Relaxed structures from a DFT study of these cases:
- an O vacancy near the interface of amorphous Al2O3 on amorphous In3GaZn2O8
- an O vacancy with added 2 F near the interface of amorphous Al2O3 on amorphous In3GaZn2O8

They can include metastable forms and reference structures, such as a clean host or a free molecule. Learned potentials proposed many of the starting structures, and made any amorphous part.

A periodic cell (Al52F2Ga10In30O157Zn20), relaxed in r2SCAN:
271
Lattice="11 0 0 0 11 0 0 0 26.1985" pbc="T T T"
O 7.537 9.479 0.242
O 0.325 10.07 0.208
In 8.24 3.53 0.381
In 2.55 3.763 0.623
O 5.548 7.171 0.62
Zn 6.926 0.241 0.806
Zn 3.588 0.351 0.768
O 9.218 5.196 1.006
Ga 5.729 5.279 1.034
O 5.969 3.204 1.143
In 3.473 7.466 1.093
In 9.391 9.114 1.072
O 1.318 7.739 1.159
O 3.849 5.232 1.403
In 0.081 6.043 1.407
Zn 0.044 2.455 1.607
O 9.179 2.259 1.707
O 3.266 9.684 1.728
O 3.283 2.058 1.897
Zn 1.332 9.717 1.955
O 1.034 4.008 2.263
O 5.842 0.124 2.428
O 9.427 7.512 2.417
O 0.857 0.816 2.538
O 8.847 10.532 2.566
O 6.517 5.643 2.748
Zn 8.45 5.741 2.708
In 5.324 2.136 2.783
O 3.937 7.278 3.16
Zn 4.12 5.202 3.402
Ga 10.328 0.124 3.474
Ga 2.325 1.569 3.453
Zn 8.862 2.753 3.528
O 0.549 6.539 3.618
O 0.237 9.466 3.633
In 4.28 9.473 3.556
O 7.154 1.992 3.923
O 9.432 4.528 4.013
Ga 10.173 7.761 4.131
In 7.268 10.72 4.139
O 3.526 0.386 4.244
O 4.695 3.539 4.194
O 6.148 8.946 4.203
In 0.634 4.463 4.311
Zn 2.296 7.146 4.263
O 10.032 1.511 4.596
In 6.41 6.908 4.552
O 2.647 5.316 4.805
O 1.753 2.594 4.877
O 8.524 7.156 5.028
O 2.931 8.73 5.21
Zn 1.167 9.513 5.38
In 6.315 2.894 5.621
O 8.806 10.174 5.608
O 6.841 5.008 5.654
O 10.825 8.132 5.913
Zn 4.305 0.532 5.995
O 6.336 0.528 5.958
In 8.946 5.018 6.062
In 3.136 3.907 6.158
O 0.097 4.87 6.306
O 5.195 6.981 6.283
In 9.169 1.064 6.468
Zn 1.183 1.608 6.529
O 4.497 2.392 6.586
O 8.146 2.972 6.727
In 8.845 8.427 6.88
O 1.196 10.673 6.875
Zn 0.37 6.595 7.069
In 3.859 8.256 7.106
Zn 5.882 5.504 7.298
O 10.623 1.977 7.541
O 4.301 10.318 7.529
O 2.108 2.892 7.721
O 9.344 6.45 7.665
O 1.766 7.778 7.882
O 4.163 4.752 8.024
In 6.438 10.801 7.964
O 7.177 8.799 8.097
Ga 0.912 9.483 8.224
O 8.36 0.589 8.38
In 3.989 2.577 8.667
In 7.804 2.796 8.844
O 10.166 9.187 8.826
O 5.95 1.767 8.854
O 6.839 4.801 8.866
In 0.366 3.072 9.094
O 4.302 8.115 9.243
Zn 8.597 5.644 9.272
O 9.44 3.892 9.727
In 3.901 10.188 9.687
Zn 2.311 7.538 9.84
O 1.796 9.702 9.85
O 3.207 1.119 9.946
In 4.809 5.206 9.981
In 6.543 8.295 10.052
In 9.296 0.093 10.151
O 5.962 10.361 10.165
O 10.837 1.41 10.414
O 1.805 3.795 10.399
Ga 10.155 8.072 10.382
O 8.512 7.222 10.455
Zn 1.471 0.486 10.674
O 4.615 3.256 10.692
O 0.559 6.957 10.655
Zn 5.951 1.611 10.86
O 7.957 1.673 10.88
O 6.047 6.473 10.998
O 3.223 6.313 11.069
O 9.859 9.555 11.54
Ga 2.982 2.813 11.554
In 9.254 2.931 11.891
In 1.396 5.342 11.876
F 3.551 9.627 11.97
Zn 7.833 6.318 12.149
O 2.12 1.335 12.316
In 4.599 7.223 12.386
O 6.156 8.682 12.394
O 10.835 4.017 12.508
O 5.314 1.236 12.669
O 8 4.497 12.704
Zn 5.693 10.431 12.717
O 2.911 4.139 12.834
O 10.045 1.413 13.331
Ga 9.876 8.998 13.323
O 8.638 7.614 13.456
Ga 0.867 1.453 13.621
F 6.072 6.366 13.636
In 2.407 9.417 13.729
O 0.578 8.359 13.753
O 3.435 7.62 13.99
O 0.921 5.668 14.05
Ga 5.878 1.975 14.234
Al 10.996 4.208 14.243
O 5.58 3.791 14.304
Al 7.341 4.19 14.3
Zn 3.76 4.393 14.441
O 7.683 2.402 14.485
In 6.977 8.329 14.484
O 6.328 10.331 14.65
O 1.352 10.958 14.588
O 1.003 2.869 14.775
O 9.448 9.964 14.842
Al 0.71 7.08 14.99
In 9.172 1.095 15.242
O 9.632 4.417 15.359
O 7.339 5.508 15.558
O 3.064 9.373 15.767
O 5.252 1.487 15.946
O 4.026 5.76 15.905
O 10.179 7.248 15.889
Al 3.634 7.623 15.889
O 5.603 7.639 15.981
Al 8.992 5.936 16.106
O 1.916 6.89 16.23
O 3.042 3.508 16.3
Al 9.724 8.969 16.31
Al 1.823 10.516 16.307
Al 6.169 10.979 16.273
Al 5.741 5.811 16.435
Al 1.269 2.625 16.553
O 8.049 8.431 16.586
O 10.443 2.027 16.726
Al 2.389 5.19 16.723
O 7.835 0.368 16.781
O 2.108 1.125 16.888
O 0.276 9.713 16.941
Al 4.553 2.812 16.971
O 0.712 4.319 17.065
Al 9.804 3.616 17.286
O 5.695 4.15 17.282
O 5.498 9.816 17.405
Al 6.542 8.252 17.499
O 8.928 5.199 17.718
O 8.05 2.893 17.751
O 3.838 7.741 17.879
O 6.596 6.395 17.994
Al 7.257 4.442 18.126
O 2.581 10.242 18.24
Al 7.909 1.244 18.32
Al 4.081 9.394 18.355
O 4.204 1.994 18.468
O 2.567 5.307 18.473
Al 2.544 1.116 18.733
Al 0.812 9.619 18.681
O 1.448 2.57 18.788
Al 2.688 6.967 18.972
O 10.217 3.498 19.135
Al 1.102 4.374 19.076
O 6.471 0.624 19.167
O 1.309 8.01 19.179
O 6.821 8.554 19.254
O 10.126 9.106 19.277
O 9.309 0.9 19.353
O 0.771 0.217 19.546
Al 10.873 1.865 19.496
O 0.055 5.774 19.461
Al 7.194 6.82 19.709
O 7.46 4.73 19.886
Al 9.423 5.046 19.873
Al 10.637 7.451 19.918
Al 5.064 1.551 19.981
O 8.905 6.818 20.038
O 4.519 9.376 20.145
Al 6.366 10.015 20.285
Al 9.452 10.376 20.26
O 3.324 0.893 20.429
O 3.409 6.807 20.569
O 1.829 4.318 20.896
O 5.91 6.415 20.884
O 5.879 2.847 20.977
O 7.949 10.235 21.078
O 0.417 1.919 21.251
Al 6.118 4.652 21.308
Al 4.808 7.787 21.309
Al 0.931 0.21 21.445
O 5.549 0.376 21.39
O 2.045 9.836 21.547
Al 3.767 10.486 21.494
O 9.805 4.654 21.592
Al 2.919 5.509 21.645
O 0.111 7.46 21.633
O 10.387 10.428 21.734
O 6.146 8.803 21.986
Al 1.344 3.106 22.076
O 4.34 4.593 22.212
Al 6.482 1.694 22.3
Al 1.667 8.169 22.389
Al 0.07 5.769 22.494
O 3.596 8.303 22.588
O 8.145 2.291 22.678
Al 7.533 9.591 22.663
O 7.155 4.857 22.824
O 1.852 6.317 22.796
Al 8.793 4.093 22.938
O 2.73 2.423 23.005
O 0.601 4.056 23.314
O 3.95 10.926 23.303
O 0.979 0.431 23.434
Al 10.427 10.02 23.43
Al 4.115 3.406 23.504
O 8.955 8.916 23.481
O 7.005 0.096 23.577
O 5.558 2.388 23.688
O 9.794 5.893 23.76
Al 2.614 0.869 23.878
O 0.714 8.82 23.865
O 4.97 6.45 24.085
Al 6.518 5.768 24.221
Al 4.105 7.917 24.212
Al 8.506 1.505 24.255
Al 9.217 7.384 24.413
Al 5.382 10.809 24.352
O 9.8 0.331 24.577
O 9.306 3.367 24.586
O 7.519 7.12 24.837
O 5.343 9.107 24.826
Al 0.033 3.868 24.946
O 3.98 3.398 25.289
O 2.777 8.047 25.347
Al 0.497 0.619 25.363
O 2.315 0.627 25.558
Al 5.656 2.591 25.587
O 6.561 4.613 25.567
Al 0.983 8.412 25.622
O 7.431 1.791 25.655
O 5.159 0.77 25.835
O 0.429 2.35 25.85
O 10.231 7.761 25.806
Al 6.514 8.215 25.82
O 0.985 4.968 25.955

A periodic cell (Al52F2Ga10In30O157Zn20, charge +2), relaxed in r2SCAN:
271
Lattice="11 0 0 0 11 0 0 0 26.1985" pbc="T T T"
O 0.365 10.118 0.207
In 8.297 3.485 0.326
O 7.537 9.45 0.269
In 2.553 3.754 0.617
O 5.582 7.117 0.633
Zn 6.871 0.19 0.828
Zn 3.568 0.363 0.764
O 9.259 5.149 1.018
Ga 5.747 5.227 1.052
In 3.501 7.446 1.09
In 9.399 9.145 1.119
O 5.977 3.169 1.165
O 1.354 7.766 1.177
O 3.869 5.206 1.424
In 0.097 6.081 1.399
Zn 0.051 2.459 1.582
O 9.185 2.254 1.741
O 3.289 9.694 1.719
O 3.312 2.052 1.917
Zn 1.353 9.732 1.948
O 1.059 3.972 2.269
O 9.412 7.493 2.427
O 5.85 0.086 2.484
O 0.86 0.828 2.562
O 8.854 10.543 2.614
Zn 8.47 5.692 2.703
In 5.334 2.118 2.813
O 6.533 5.6 2.782
O 3.972 7.281 3.156
Zn 4.147 5.196 3.406
Ga 10.354 0.124 3.503
Ga 2.349 1.553 3.451
In 4.32 9.483 3.531
Zn 8.885 2.698 3.57
O 0.569 6.524 3.592
O 0.239 9.454 3.614
O 7.163 1.961 3.952
O 9.444 4.481 4.025
Ga 10.181 7.729 4.122
O 4.72 3.533 4.249
Zn 2.32 7.145 4.235
In 7.289 10.693 4.185
O 3.567 0.394 4.264
In 0.66 4.459 4.286
O 6.146 8.933 4.296
In 6.446 6.882 4.551
O 10.024 1.456 4.685
O 2.664 5.312 4.793
O 1.783 2.584 4.876
O 8.543 7.106 5.039
O 2.953 8.74 5.189
Zn 1.185 9.498 5.342
In 6.351 2.838 5.663
O 6.874 4.955 5.729
O 8.802 10.119 5.671
O 10.862 8.092 5.877
Zn 4.346 0.487 6.017
O 6.388 0.514 6.027
In 3.199 3.87 6.095
In 8.987 4.957 6.071
O 5.149 6.862 6.236
O 0.136 4.844 6.285
Zn 1.168 1.638 6.488
In 9.192 0.949 6.585
O 4.518 2.35 6.623
O 8.176 2.897 6.79
O 1.088 10.704 6.811
In 8.886 8.36 6.902
Zn 0.414 6.566 7.038
In 3.89 8.227 7.064
Zn 5.861 5.461 7.309
O 10.634 2.092 7.473
O 9.367 6.375 7.647
O 4.326 10.274 7.551
O 2.1 2.889 7.694
O 1.823 7.753 7.803
O 7.129 8.716 8.021
In 6.476 10.757 8.032
O 4.179 4.712 8.057
Ga 0.916 9.445 8.136
O 8.404 0.52 8.541
In 3.967 2.543 8.679
O 10.21 8.991 8.657
O 5.92 1.697 8.918
In 7.781 2.769 8.879
O 6.812 4.836 8.9
In 0.347 3.049 9.146
O 4.308 8.018 9.211
Zn 8.638 5.632 9.268
O 9.442 3.901 9.702
O 1.815 9.666 9.745
In 3.904 10.153 9.701
Zn 2.334 7.478 9.756
In 6.54 8.172 9.949
O 3.166 1.094 9.961
In 4.844 5.195 10.042
O 5.949 10.187 10.223
Ga 10.243 8.05 10.286
O 10.778 1.356 10.359
O 1.835 3.743 10.376
O 8.545 7.249 10.414
In 9.116 0.132 10.521
O 0.601 6.853 10.523
Zn 1.381 0.383 10.636
O 4.577 3.252 10.697
Zn 5.9 1.749 10.946
O 7.856 1.882 10.877
O 3.232 6.282 11.062
O 6.035 6.488 11.146
Ga 2.947 2.705 11.538
O 10.245 9.516 11.453
In 1.43 5.321 11.835
In 9.194 3.047 11.889
F 3.466 9.415 11.883
Zn 7.926 6.43 12.143
F 7.992 10.464 12.19
O 2.048 1.24 12.28
O 10.843 4.053 12.409
In 4.487 7.334 12.373
O 7.902 4.589 12.588
Zn 6.018 10.458 12.645
O 5.261 1.206 12.675
O 6.067 8.56 12.722
O 2.89 4.045 12.831
Ga 9.904 9.056 13.235
O 9.992 1.435 13.256
O 8.663 7.676 13.436
Ga 0.801 1.441 13.587
O 0.59 8.391 13.749
In 2.399 9.466 13.723
O 0.946 5.668 14.022
O 3.356 7.591 14.009
Al 10.953 4.248 14.144
Ga 5.858 2.043 14.189
O 5.634 3.893 14.213
Al 7.479 4.236 14.266
O 7.672 2.433 14.421
Zn 3.78 4.396 14.42
In 7.104 8.525 14.581
O 1.317 10.991 14.599
O 0.931 2.896 14.705
O 6.428 10.505 14.666
O 9.447 9.96 14.811
Al 0.72 7.096 14.95
O 9.418 4.529 14.963
In 9.087 1.072 15.178
O 7.248 5.723 15.334
O 3.051 9.412 15.75
O 10.171 7.253 15.841
O 5.227 1.579 15.919
O 4.021 5.791 15.883
Al 8.947 5.962 15.937
Al 3.618 7.657 15.884
O 5.596 7.702 15.941
O 1.892 6.911 16.23
Al 6.144 0.078 16.286
O 2.999 3.543 16.252
Al 9.757 8.974 16.284
Al 1.804 10.549 16.312
Al 5.743 5.873 16.386
Al 1.182 2.652 16.471
O 10.354 2.089 16.649
O 8.063 8.498 16.605
Al 2.348 5.213 16.69
O 7.817 0.417 16.805
O 2.026 1.176 16.899
Al 4.527 2.877 16.951
O 0.632 4.319 17.045
O 0.27 9.729 16.953
O 5.717 4.197 17.208
Al 9.742 3.569 17.429
O 5.482 9.867 17.388
O 8.867 5.154 17.506
Al 6.53 8.3 17.486
O 8.01 2.889 17.856
O 3.834 7.778 17.862
O 6.608 6.426 17.959
Al 7.243 4.472 18.113
O 2.567 10.281 18.225
Al 4.073 9.434 18.349
Al 7.895 1.231 18.365
O 4.182 2.051 18.449
O 2.527 5.321 18.444
Al 2.516 1.159 18.726
Al 0.806 9.635 18.692
O 1.399 2.588 18.848
Al 2.69 6.983 18.942
Al 1.099 4.381 19.093
O 6.446 0.614 19.19
O 10.162 3.508 19.22
O 1.301 8.01 19.17
O 6.811 8.573 19.246
O 10.129 9.109 19.302
O 9.305 0.902 19.392
O 0.019 5.754 19.505
O 0.763 0.221 19.589
Al 10.862 1.868 19.577
Al 7.193 6.841 19.687
O 7.481 4.767 19.873
Al 10.641 7.458 19.916
Al 5.044 1.567 19.953
Al 9.402 5.048 20.02
O 8.905 6.827 20.058
O 4.511 9.395 20.145
Al 6.361 10.017 20.305
Al 9.455 10.371 20.289
O 3.337 0.907 20.405
O 3.42 6.807 20.533
O 5.88 2.87 20.941
O 1.831 4.323 20.892
O 5.912 6.425 20.868
O 7.948 10.224 21.102
O 0.403 1.921 21.314
Al 6.099 4.675 21.305
Al 4.8 7.796 21.287
O 5.539 0.392 21.416
Al 0.923 0.205 21.489
Al 3.772 10.513 21.496
Al 2.939 5.51 21.612
O 0.143 7.436 21.637
O 2.061 9.847 21.569
O 9.761 4.667 21.724
O 10.39 10.404 21.765
O 6.14 8.798 21.972
Al 1.38 3.104 22.09
O 4.345 4.59 22.198
Al 6.423 1.731 22.262
Al 1.702 8.185 22.412
Al 0.12 5.754 22.571
O 3.614 8.275 22.594
O 8.115 2.167 22.699
Al 7.548 9.518 22.666
O 7.149 4.801 22.817
O 1.893 6.334 22.77
Al 8.71 3.899 22.925
O 2.771 2.405 22.983
O 0.687 4.077 23.327
O 3.947 10.902 23.328
O 0.987 0.426 23.462
Al 4.124 3.416 23.515
O 8.978 8.865 23.487
Al 10.442 9.986 23.458
O 7.022 10.988 23.648
O 5.566 2.383 23.688
Al 2.626 0.879 23.896
O 0.736 8.803 23.881
O 10.076 5.968 23.964
O 5.002 6.399 24.094
Al 8.344 1.227 24.237
Al 6.551 5.718 24.239
Al 4.125 7.862 24.214
Al 5.368 10.744 24.378
Al 9.275 7.384 24.486
O 9.785 0.281 24.585
O 9.283 3.493 24.571
O 5.361 9.045 24.838
Al 10.986 4.032 24.926
O 7.566 7.066 24.85
O 3.995 3.393 25.296
O 2.799 8.026 25.348
Al 0.477 0.684 25.357
O 2.303 0.747 25.581
Al 5.664 2.58 25.604
O 6.574 4.555 25.577
Al 1.011 8.439 25.648
O 7.432 1.743 25.667
O 5.16 0.739 25.841
O 0.351 2.425 25.824
Al 6.544 8.164 25.833
O 10.244 7.826 25.888
O 1.034 5.013 25.985

A periodic cell (Al52F2Ga10In30O157Zn20), relaxed in r2SCAN:
271
Lattice="11 0 0 0 11 0 0 0 26.1985" pbc="T T T"
O 7.54 9.466 0.248
O 0.342 10.064 0.207
In 8.243 3.511 0.392
In 2.553 3.738 0.636
O 5.548 7.152 0.63
Zn 6.946 0.232 0.815
Zn 3.613 0.333 0.783
O 9.233 5.175 0.999
Ga 5.73 5.258 1.045
In 3.474 7.444 1.096
In 9.399 9.109 1.078
O 5.978 3.187 1.153
O 1.325 7.728 1.163
O 3.853 5.209 1.413
In 0.091 6.031 1.418
Zn 0.047 2.425 1.621
O 9.181 2.235 1.707
O 3.28 9.664 1.73
O 3.297 2.039 1.908
Zn 1.347 9.719 1.949
O 1.045 3.971 2.271
O 5.846 0.106 2.425
O 9.437 7.49 2.403
O 0.866 0.79 2.549
O 8.846 10.529 2.553
O 6.532 5.62 2.749
Zn 8.462 5.723 2.702
In 5.33 2.119 2.792
O 3.946 7.253 3.159
Zn 4.12 5.184 3.414
Ga 10.323 0.1 3.484
Ga 2.336 1.548 3.458
Zn 8.865 2.738 3.524
O 0.562 6.508 3.607
O 0.23 9.439 3.605
In 4.292 9.453 3.555
O 7.162 1.973 3.925
O 9.445 4.509 4.005
Ga 10.187 7.735 4.111
In 7.267 10.7 4.132
O 3.545 0.372 4.247
O 4.71 3.527 4.203
O 6.157 8.92 4.207
In 0.65 4.431 4.311
Zn 2.306 7.119 4.259
In 6.419 6.879 4.55
O 10.051 1.51 4.583
O 2.651 5.293 4.819
O 1.778 2.581 4.878
O 8.54 7.13 5.003
O 2.934 8.718 5.184
Zn 1.175 9.5 5.335
O 8.845 10.162 5.549
In 6.319 2.88 5.62
O 6.861 4.993 5.674
O 10.849 8.105 5.886
Zn 4.31 0.52 6.006
O 6.34 0.498 5.95
In 8.965 4.994 6.052
In 3.153 3.898 6.185
O 5.14 6.899 6.226
O 0.114 4.839 6.302
In 9.184 1.043 6.447
Zn 1.183 1.599 6.508
O 4.517 2.377 6.604
O 8.145 2.95 6.723
In 8.875 8.41 6.829
O 1.164 10.666 6.819
Zn 0.391 6.567 7.049
In 3.868 8.222 7.068
Zn 5.868 5.479 7.303
O 10.62 1.998 7.503
O 4.303 10.276 7.523
O 9.369 6.435 7.637
O 2.131 2.84 7.725
O 1.785 7.756 7.84
In 6.449 10.75 7.947
O 7.152 8.719 7.961
O 4.178 4.726 8.062
Ga 0.919 9.463 8.16
O 8.373 0.52 8.331
In 4.002 2.556 8.695
In 7.813 2.773 8.82
O 10.173 9.161 8.769
O 5.966 1.718 8.859
O 6.832 4.838 8.911
In 0.39 3.049 9.079
Zn 8.648 5.611 9.233
O 4.357 8.016 9.184
O 9.46 3.874 9.672
In 3.945 10.114 9.691
Zn 2.303 7.524 9.802
O 1.818 9.685 9.759
In 6.537 8.168 9.896
O 3.293 1.056 9.987
In 4.847 5.204 10.041
In 9.322 0.067 10.108
O 6.02 10.204 10.127
O 10.879 1.361 10.343
Ga 10.165 8.061 10.327
O 1.851 3.763 10.369
O 8.504 7.217 10.386
Zn 1.514 0.453 10.629
O 0.547 6.919 10.58
O 4.623 3.248 10.693
Zn 5.998 1.61 10.836
O 8.011 1.662 10.782
O 3.223 6.31 11.041
O 6.028 6.515 11.175
O 9.879 9.529 11.495
Ga 2.994 2.786 11.569
In 9.24 2.929 11.832
In 1.428 5.328 11.817
F 3.404 9.249 11.777
Zn 7.919 6.352 12.102
O 2.062 1.331 12.287
O 10.84 4.018 12.377
In 4.477 7.359 12.376
O 5.597 1.339 12.639
O 7.95 4.511 12.569
O 6.045 8.665 12.73
O 2.927 4.126 12.836
Zn 5.621 10.487 12.975
O 9.984 1.404 13.276
Ga 9.916 8.992 13.287
O 8.641 7.626 13.416
Ga 0.805 1.437 13.589
O 0.617 8.386 13.702
In 2.43 9.504 13.77
F 3.92 10.873 13.89
O 0.898 5.694 13.958
O 3.377 7.596 14.043
Al 10.944 4.253 14.101
Ga 5.937 2.12 14.229
O 5.693 3.958 14.258
Al 7.566 4.26 14.281
Zn 3.822 4.435 14.413
O 7.734 2.481 14.55
In 7.1 8.478 14.579
O 1.181 10.976 14.639
O 0.923 2.914 14.691
O 6.602 10.504 14.726
O 9.43 9.916 14.825
Al 0.744 7.096 14.928
O 9.441 4.578 14.962
In 9.11 1.042 15.204
O 7.278 5.758 15.34
O 10.197 7.279 15.831
O 5.303 1.587 15.943
O 4.029 5.773 15.919
Al 3.58 7.625 15.913
O 5.584 7.693 15.949
O 2.878 9.306 15.873
Al 8.968 5.996 15.96
O 1.876 6.825 16.226
Al 6.199 0.077 16.32
O 3.017 3.511 16.259
Al 9.739 8.973 16.322
Al 1.72 10.553 16.319
Al 1.185 2.638 16.438
Al 5.756 5.858 16.381
O 10.366 2.081 16.648
O 8.063 8.439 16.626
Al 2.364 5.165 16.72
O 7.875 0.378 16.867
O 2.01 1.17 16.926
Al 4.548 2.861 16.959
O 0.21 9.76 17.016
O 0.655 4.281 17.069
O 5.731 4.188 17.214
Al 9.759 3.557 17.431
O 5.467 9.86 17.379
O 8.881 5.148 17.512
Al 6.511 8.284 17.49
O 8.022 2.888 17.865
O 3.832 7.755 17.892
O 6.606 6.413 17.964
Al 7.251 4.467 18.116
Al 4.044 9.429 18.334
O 2.551 10.302 18.298
Al 7.907 1.238 18.396
O 4.192 2.05 18.465
O 2.541 5.299 18.473
Al 2.529 1.17 18.748
Al 0.802 9.642 18.737
O 1.417 2.581 18.927
Al 2.681 6.966 18.97
Al 1.094 4.375 19.111
O 6.44 0.619 19.18
O 10.174 3.501 19.214
O 1.301 8.009 19.18
O 6.795 8.566 19.246
O 10.126 9.103 19.34
O 9.3 0.924 19.435
O 0.016 5.763 19.457
O 0.72 0.214 19.645
Al 10.866 1.873 19.619
Al 7.187 6.836 19.691
O 7.477 4.765 19.875
Al 10.638 7.448 19.933
Al 5.053 1.573 19.983
Al 9.411 5.053 19.98
O 8.897 6.822 20.05
O 4.503 9.394 20.143
Al 6.351 10.02 20.293
Al 9.467 10.383 20.308
O 3.336 0.924 20.433
O 3.397 6.807 20.57
O 1.804 4.354 20.941
O 5.901 6.423 20.869
O 5.892 2.865 20.972
O 7.941 10.226 21.082
Al 6.112 4.669 21.316
Al 4.795 7.802 21.292
O 5.548 0.394 21.406
O 0.389 1.925 21.359
Al 0.907 0.208 21.533
Al 3.763 10.511 21.495
O 0.13 7.432 21.646
O 2.045 9.849 21.579
O 9.814 4.649 21.658
Al 2.92 5.529 21.675
O 10.364 10.424 21.807
O 6.134 8.807 21.98
Al 1.357 3.12 22.117
O 4.342 4.598 22.216
Al 6.479 1.707 22.301
Al 1.673 8.173 22.41
Al 0.097 5.765 22.553
O 3.6 8.293 22.592
O 8.143 2.286 22.694
Al 7.526 9.579 22.665
O 7.157 4.862 22.829
O 1.872 6.331 22.846
O 2.747 2.423 23.02
Al 8.784 4.076 22.98
O 3.958 10.923 23.314
O 0.631 4.071 23.361
O 1 0.429 23.481
Al 4.124 3.416 23.519
O 8.93 8.886 23.503
Al 10.396 9.981 23.484
O 7.018 0.085 23.591
O 5.567 2.398 23.692
O 9.81 5.883 23.807
Al 2.639 0.876 23.91
O 0.708 8.807 23.88
O 4.963 6.428 24.101
Al 6.512 5.753 24.238
Al 4.107 7.902 24.215
Al 8.493 1.468 24.261
Al 9.207 7.365 24.446
Al 5.391 10.792 24.359
O 9.798 0.313 24.604
O 9.311 3.354 24.604
O 5.352 9.088 24.826
O 7.514 7.095 24.863
Al 0.031 3.871 24.978
O 3.986 3.389 25.302
Al 0.513 0.615 25.371
O 2.784 8.046 25.352
O 2.333 0.642 25.589
Al 5.662 2.582 25.596
O 6.56 4.588 25.572
Al 0.992 8.403 25.635
O 7.433 1.776 25.663
O 5.167 0.759 25.834
O 10.232 7.764 25.819
Al 6.513 8.202 25.837
O 0.434 2.345 25.864
O 0.998 4.964 25.978
